Relaxed structures: P21/c La2SiO5(010) on P63/mmc MoS2(0001)

2 cells of La2SiO5(010) on 15 of MoS2(0001), with [100] along [11-20]; the film is strained by +3.8% and +2.3% in the plane and −4.4% along its normal. The learned potential PET-MAD placed the film on the substrate, for up to three pairs of terminations. DFT then relaxed up to 6 Å on each side of the interface, with the rest of the substrate held and the rest of the film rigid, and the same atoms of each slab alone.

The interface (40 La, 60 Mo, 100 O, 120 S and 20 Si atoms), relaxed in r2SCAN+rVV10:
340
Lattice="-9.5243 0 0 4.7622 -13.7471 0 0 0 56" pbc="T T F"
S -3.176 -12.829 7.209
S -0.001 -12.829 7.209
S 3.174 -12.829 7.209
S -4.763 -10.08 7.209
S -1.589 -10.08 7.209
S 1.586 -10.08 7.209
S -6.351 -7.33 7.209
S -3.176 -7.33 7.209
S -0.001 -7.33 7.209
S -4.763 -4.581 7.209
S -1.589 -4.581 7.209
S 1.586 -4.581 7.209
S -6.351 -1.832 7.209
S -3.176 -1.832 7.209
S -0.001 -1.832 7.209
Mo -4.764 -11.914 8.764
Mo -1.59 -11.914 8.764
Mo 1.585 -11.914 8.764
Mo -3.177 -9.164 8.764
Mo -0.002 -9.164 8.764
Mo 3.173 -9.164 8.764
Mo -4.764 -6.415 8.764
Mo -1.59 -6.415 8.764
Mo 1.585 -6.415 8.764
Mo -6.352 -3.666 8.764
Mo -3.177 -3.666 8.764
Mo -0.002 -3.666 8.764
Mo -7.939 -0.916 8.764
Mo -4.764 -0.916 8.764
Mo -1.59 -0.916 8.764
S -3.177 -12.829 10.32
S -0.002 -12.829 10.32
S 3.173 -12.829 10.32
S -4.764 -10.079 10.32
S -1.589 -10.079 10.32
S 1.585 -10.079 10.32
S -6.352 -7.33 10.32
S -3.177 -7.33 10.32
S -0.002 -7.33 10.32
S -4.764 -4.58 10.32
S -1.589 -4.58 10.32
S 1.585 -4.58 10.32
S -6.352 -1.831 10.32
S -3.177 -1.831 10.32
S -0.002 -1.831 10.32
S -4.762 -11.914 13.37
S -1.587 -11.914 13.37
S 1.587 -11.914 13.37
S -3.175 -9.165 13.37
S 0 -9.165 13.37
S 3.175 -9.165 13.37
S -4.762 -6.415 13.37
S -1.587 -6.415 13.37
S 1.587 -6.415 13.37
S -6.35 -3.666 13.37
S -3.175 -3.666 13.37
S 0 -3.666 13.37
S -7.937 -0.916 13.37
S -4.762 -0.916 13.37
S -1.587 -0.916 13.37
Mo -3.175 -12.831 14.925
Mo 0 -12.831 14.925
Mo 3.175 -12.831 14.925
Mo -4.762 -10.081 14.925
Mo -1.587 -10.081 14.925
Mo 1.587 -10.081 14.925
Mo -6.35 -7.332 14.925
Mo -3.175 -7.332 14.925
Mo 0 -7.332 14.925
Mo -4.762 -4.582 14.925
Mo -1.587 -4.582 14.925
Mo 1.587 -4.582 14.925
Mo -6.349 -1.833 14.925
Mo -3.175 -1.833 14.925
Mo 0 -1.833 14.925
S -4.762 -11.914 16.481
S -1.587 -11.914 16.481
S 1.587 -11.914 16.481
S -3.175 -9.165 16.481
S 0 -9.165 16.481
S 3.175 -9.165 16.481
S -4.762 -6.415 16.481
S -1.587 -6.415 16.481
S 1.587 -6.415 16.481
S -6.35 -3.666 16.481
S -3.175 -3.666 16.481
S 0 -3.666 16.481
S -7.937 -0.916 16.481
S -4.762 -0.916 16.481
S -1.587 -0.916 16.481
S -3.175 -12.831 19.571
S 0 -12.831 19.571
S 3.175 -12.831 19.571
S -4.762 -10.081 19.571
S -1.587 -10.081 19.571
S 1.587 -10.081 19.571
S -6.35 -7.332 19.571
S -3.175 -7.332 19.571
S 0 -7.332 19.571
S -4.762 -4.582 19.571
S -1.587 -4.582 19.571
S 1.587 -4.582 19.571
S -6.349 -1.833 19.571
S -3.175 -1.833 19.571
S 0 -1.833 19.571
Mo -4.762 -11.914 21.126
Mo -1.587 -11.914 21.126
Mo 1.587 -11.914 21.126
Mo -3.175 -9.165 21.126
Mo 0 -9.165 21.126
Mo 3.175 -9.165 21.126
Mo -4.762 -6.415 21.126
Mo -1.587 -6.415 21.126
Mo 1.587 -6.415 21.126
Mo -6.35 -3.666 21.126
Mo -3.175 -3.666 21.126
Mo 0 -3.666 21.126
Mo -7.937 -0.916 21.126
Mo -4.762 -0.916 21.126
Mo -1.587 -0.916 21.126
S -3.175 -12.831 22.682
S 0 -12.831 22.682
S 3.175 -12.831 22.682
S -4.762 -10.081 22.682
S -1.587 -10.081 22.682
S 1.587 -10.081 22.682
S -6.35 -7.332 22.682
S -3.175 -7.332 22.682
S 0 -7.332 22.682
S -4.762 -4.582 22.682
S -1.587 -4.582 22.682
S 1.587 -4.582 22.682
S -6.349 -1.833 22.682
S -3.175 -1.833 22.682
S 0 -1.833 22.682
S -6.395 -3.698 25.73
S -0.054 -3.685 25.742
S -4.806 -11.934 25.777
S -1.636 -11.938 25.778
S 1.545 -11.948 25.756
S -3.217 -9.194 25.788
S -0.043 -9.208 25.77
S 3.134 -9.197 25.778
S -4.807 -6.457 25.781
S -1.639 -6.463 25.755
S 1.551 -6.467 25.756
S -3.234 -3.694 25.751
S -4.804 -0.955 25.753
S -7.989 -0.936 25.755
S -1.636 -0.947 25.761
Mo -3.224 -12.867 27.326
Mo -0.04 -12.877 27.306
Mo 3.125 -12.868 27.314
Mo -4.81 -10.104 27.339
Mo -1.625 -10.106 27.34
Mo 1.547 -10.121 27.33
Mo -6.396 -7.37 27.336
Mo -3.215 -7.362 27.338
Mo -0.043 -7.369 27.311
Mo -4.821 -4.604 27.313
Mo -1.643 -4.617 27.288
Mo 1.54 -4.614 27.278
Mo -6.404 -1.871 27.298
Mo -3.222 -1.871 27.32
Mo -0.046 -1.854 27.314
S -6.426 -3.696 28.833
S -0.05 -3.702 28.836
S -1.622 -11.96 28.875
S 1.532 -11.974 28.853
S -4.814 -11.942 28.885
S -3.217 -9.194 28.906
S -0.027 -9.19 28.884
S 3.12 -9.199 28.898
S -4.81 -6.431 28.887
S -1.616 -6.435 28.858
S 1.533 -6.432 28.875
S -3.223 -3.708 28.868
S -7.978 -0.957 28.875
S -4.816 -0.965 28.873
S -1.636 -0.952 28.88
O 1.822 -10.641 31.154
O -5.284 -3.83 31.163
O -7.932 -3.157 31.831
O -4.275 -13.327 31.92
La -2.787 -11.537 31.904
O -0.825 -10.031 31.881
La -0.387 -4.673 31.92
O -1.883 -6.453 31.952
La 3.095 -12.473 32.127
La -4.036 -5.614 32.159
Si 0.733 -10.319 32.278
Si -6.39 -3.458 32.268
O -4.947 -10.642 32.374
O -2.541 -3.772 32.383
O -4.928 -7.927 32.609
O -2.538 -1.049 32.606
O -5.975 -2.158 33.24
O 0.816 -11.642 33.262
O 1.147 -9.028 33.263
O -6.337 -4.764 33.273
Si -4.681 -9.362 33.367
Si -2.281 -2.483 33.365
La -8.26 -1.159 33.448
O -1.928 -12.902 33.545
La -1.128 -8.04 33.474
O 0.461 -6.032 33.564
O -3.088 -9.667 33.742
O -0.683 -2.784 33.73
La -6.838 -7.107 33.958
La -4.448 -0.233 33.955
O 2.772 -12.744 34.54
O -4.383 -5.875 34.553
O -5.642 -9.34 34.685
O -3.238 -2.459 34.687
O -4.247 -13.345 35.398
La 1.51 -10.483 35.414
O -1.869 -6.469 35.4
La -5.635 -3.607 35.414
La -2.278 -11.381 35.466
O -0.74 -9.559 35.506
La 0.109 -4.503 35.471
O -7.877 -2.68 35.5
Si 3.746 -12.929 35.812
Si -3.399 -6.055 35.816
O 0.047 -12.395 35.922
O -7.096 -5.518 35.926
O 2.053 -8.068 36.144
O -5.088 -1.194 36.141
O 3.654 -11.548 36.681
O -3.489 -4.674 36.681
O -3.898 -7.225 36.88
O -1.517 -0.351 36.88
Si -0.38 -13.553 37.008
Si 2.001 -6.68 37.008
O -3.12 -10.077 37.284
La -1.565 -8.187 37.286
O -0.739 -3.204 37.284
La -8.708 -1.314 37.286
O -1.924 -13.125 37.384
La -5.381 -9.139 37.432
O 0.457 -6.252 37.384
La -2.999 -2.265 37.432
O 1.774 -10.296 38.099
O -5.369 -3.422 38.099
O 0.586 -13.731 38.289
O -6.557 -6.857 38.289
La 2.953 -12.575 38.953
O -0.736 -9.692 39.008
La -4.19 -5.702 38.953
O -7.879 -2.818 39.008
O -4.311 -13.515 39.103
La -2.757 -11.621 39.102
O -1.929 -6.642 39.103
La -0.376 -4.747 39.102
Si 0.81 -10.117 39.382
Si -6.333 -3.244 39.382
O -5.088 -10.662 39.506
O -2.707 -3.788 39.506
O -4.681 -8.11 39.709
O -2.3 -1.237 39.709
O 0.851 -11.495 40.265
O -6.292 -4.622 40.265
O 1.262 -8.945 40.463
O -5.881 -2.072 40.463
Si -4.64 -9.489 40.59
Si -2.259 -2.615 40.59
O -1.898 -12.966 40.865
La -1.07 -7.984 40.869
O 0.483 -6.092 40.865
La -8.213 -1.11 40.869
O -3.095 -9.915 40.967
La -6.779 -7.027 41.018
O -0.713 -3.041 40.967
La -4.398 -0.153 41.018
O 2.731 -12.747 41.684
O -4.412 -5.874 41.684
O -5.606 -9.312 41.872
O -3.225 -2.438 41.872
La 1.555 -10.464 42.539
La -5.588 -3.591 42.539
O -4.281 -13.349 42.59
O -1.9 -6.476 42.59
La -2.261 -11.423 42.687
O -0.706 -9.528 42.689
La 0.12 -4.549 42.687
O -7.849 -2.655 42.689
Si 3.697 -12.926 42.966
Si -3.446 -6.052 42.966
O 0.071 -12.383 43.092
O -7.072 -5.51 43.092
O 2.044 -8.06 43.297
O -5.099 -1.187 43.297
O 3.648 -11.542 43.835
O -3.495 -4.669 43.835
O -3.87 -7.215 44.041
O -1.489 -0.341 44.041
Si -0.427 -13.55 44.158
Si 1.954 -6.677 44.158
O -3.095 -10.067 44.483
La -1.553 -8.234 44.49
O -0.714 -3.193 44.483
La -8.696 -1.361 44.49
O -1.949 -13.121 44.575
La -5.332 -9.126 44.572
O 0.432 -6.248 44.575
La -2.951 -2.253 44.572
O 1.804 -10.264 45.277
O -5.339 -3.39 45.277
O 0.561 -13.737 45.414
O -6.583 -6.864 45.414
La 3.02 -12.504 46.027
La -4.123 -5.63 46.027
O -0.751 -9.909 46.24
O -7.894 -3.035 46.24
O -4.254 -13.614 46.41
O -1.873 -6.74 46.41
La -2.696 -11.555 46.544
La -0.315 -4.681 46.544
Si 0.844 -10.235 46.594
Si -6.299 -3.361 46.594
O -4.614 -7.973 46.672
O -2.233 -1.099 46.672
O -4.994 -10.56 46.78
O -2.613 -3.686 46.78
O 1.071 -11.678 47.335
O -6.072 -4.805 47.335
O 1.125 -8.957 47.579
O -6.018 -2.083 47.579
Si -4.555 -9.243 47.738
Si -2.174 -2.369 47.738
La -6.913 -7.135 47.815
La -4.532 -0.261 47.815
O -1.973 -13.166 48.11
O -2.999 -9.566 48.109
La -1.044 -8.049 48.071
O 0.408 -6.293 48.11
O -0.618 -2.692 48.109
La -8.188 -1.176 48.071
O -5.59 -8.784 48.865
O -3.209 -1.91 48.865

The strained slab of P21/c La2SiO5(010) alone (40 La, 100 O and 20 Si atoms), relaxed in r2SCAN+rVV10:
160
Lattice="-9.5243 0 0 4.7622 -13.7471 0 0 0 32" pbc="T T F"
O 1.694 -10.884 7.103
O -5.45 -4.01 7.103
O -4.308 -13.359 7.901
O -0.893 -10.101 7.871
O -1.927 -6.485 7.901
O -8.036 -3.228 7.871
La -2.844 -11.588 7.957
La -0.463 -4.715 7.957
La 3.027 -12.515 8.162
Si 0.668 -10.419 8.24
La -4.116 -5.642 8.162
Si -6.475 -3.546 8.24
O -5.007 -10.685 8.414
O -2.626 -3.811 8.414
O -4.968 -7.969 8.643
O -2.587 -1.096 8.643
O 1.118 -9.101 9.19
O -6.025 -2.227 9.189
O 0.734 -11.687 9.307
O -6.409 -4.814 9.307
Si -4.728 -9.404 9.399
La -1.17 -8.093 9.445
Si -2.347 -2.53 9.399
La -8.313 -1.22 9.445
O -1.993 -12.958 9.576
O 0.388 -6.084 9.576
O -3.133 -9.718 9.761
O -0.752 -2.844 9.761
La -6.891 -7.154 9.973
La -4.51 -0.28 9.973
O 2.704 -12.783 10.565
O -4.439 -5.909 10.565
O -5.684 -9.374 10.72
O -3.303 -2.501 10.72
O -4.307 -13.391 11.404
La 1.455 -10.528 11.409
O -1.925 -6.517 11.404
La -5.688 -3.654 11.409
La -2.321 -11.423 11.491
O -0.787 -9.591 11.505
La 0.06 -4.549 11.491
O -7.93 -2.717 11.505
Si 3.69 -12.972 11.827
Si -3.453 -6.099 11.827
O -0.008 -12.435 11.943
O -7.152 -5.561 11.943
O 1.995 -8.11 12.153
O -5.148 -1.236 12.153
O 3.599 -11.592 12.694
O -3.544 -4.718 12.694
O -3.953 -7.269 12.893
O -1.572 -0.395 12.893
Si -0.434 -13.597 13.021
Si 1.947 -6.724 13.021
O -3.174 -10.121 13.297
La -1.619 -8.231 13.3
O -0.793 -3.248 13.297
La -8.762 -1.358 13.3
O -1.979 -13.169 13.398
La -5.435 -9.183 13.446
O 0.402 -6.296 13.398
La -3.054 -2.309 13.446
O 1.72 -10.34 14.113
O -5.423 -3.466 14.113
O -6.611 -6.901 14.303
O -4.23 -0.028 14.303
La 2.899 -12.619 14.967
O -0.79 -9.736 15.021
La -4.244 -5.746 14.967
O -7.934 -2.862 15.021
O -4.365 -13.559 15.117
La -2.811 -11.665 15.116
O -1.984 -6.686 15.117
La -0.43 -4.791 15.116
Si 0.756 -10.161 15.395
Si -6.387 -3.288 15.395
O -5.143 -10.706 15.52
O -2.762 -3.832 15.52
O -4.736 -8.154 15.723
O -2.355 -1.281 15.723
O 0.796 -11.539 16.279
O -6.347 -4.666 16.279
O 1.207 -8.989 16.477
O -5.936 -2.115 16.477
Si -4.694 -9.533 16.604
Si -2.313 -2.659 16.604
O -1.952 -13.01 16.879
La -1.124 -8.028 16.883
O 0.429 -6.136 16.879
La -8.267 -1.154 16.883
O -3.149 -9.959 16.98
La -6.833 -7.071 17.032
O -0.768 -3.085 16.98
La -4.452 -0.197 17.032
O 2.677 -12.791 17.697
O -4.466 -5.918 17.697
O -5.661 -9.356 17.886
O -3.279 -2.482 17.886
O -4.336 -13.393 18.604
La 1.501 -10.508 18.553
O -1.955 -6.52 18.604
La -5.643 -3.635 18.553
La -2.315 -11.467 18.7
O -0.761 -9.572 18.703
La 0.066 -4.593 18.7
O -7.904 -2.699 18.703
Si 3.643 -12.97 18.979
Si -3.501 -6.096 18.979
O 0.017 -12.427 19.106
O -7.126 -5.553 19.106
O 1.989 -8.104 19.31
O -5.154 -1.231 19.31
O 3.593 -11.586 19.849
O -3.55 -4.713 19.849
O -3.924 -7.259 20.055
O -1.543 -0.385 20.055
Si -0.481 -13.594 20.172
Si 1.9 -6.721 20.172
O -3.15 -10.111 20.497
La -1.607 -8.278 20.504
O -0.769 -3.237 20.497
La -8.751 -1.405 20.504
O -2.003 -13.165 20.588
La -5.386 -9.17 20.586
O 0.378 -6.292 20.588
La -3.005 -2.297 20.586
O 1.75 -10.308 21.291
O -5.394 -3.434 21.291
O -6.637 -6.908 21.428
O -4.256 -0.034 21.428
La 2.965 -12.547 22.041
La -4.178 -5.674 22.041
O -0.805 -9.953 22.254
O -7.948 -3.079 22.254
O -4.308 -13.658 22.423
O -1.927 -6.784 22.423
La -2.75 -11.598 22.557
Si 0.79 -10.279 22.608
La -0.369 -4.725 22.557
Si -6.353 -3.405 22.608
O -4.669 -8.017 22.686
O -2.288 -1.143 22.686
O -5.049 -10.604 22.794
O -2.668 -3.73 22.794
O 1.017 -11.722 23.349
O -6.127 -4.849 23.349
O 1.071 -9.001 23.593
O -6.072 -2.127 23.593
Si -4.609 -9.287 23.751
La -6.968 -7.179 23.828
Si -2.228 -2.413 23.751
La -4.587 -0.305 23.828
O -2.028 -13.21 24.124
O -3.054 -9.61 24.122
La -1.099 -8.093 24.084
O 0.353 -6.336 24.124
O -0.672 -2.736 24.122
La -8.242 -1.22 24.084
O -5.644 -8.828 24.879
O -3.263 -1.954 24.879
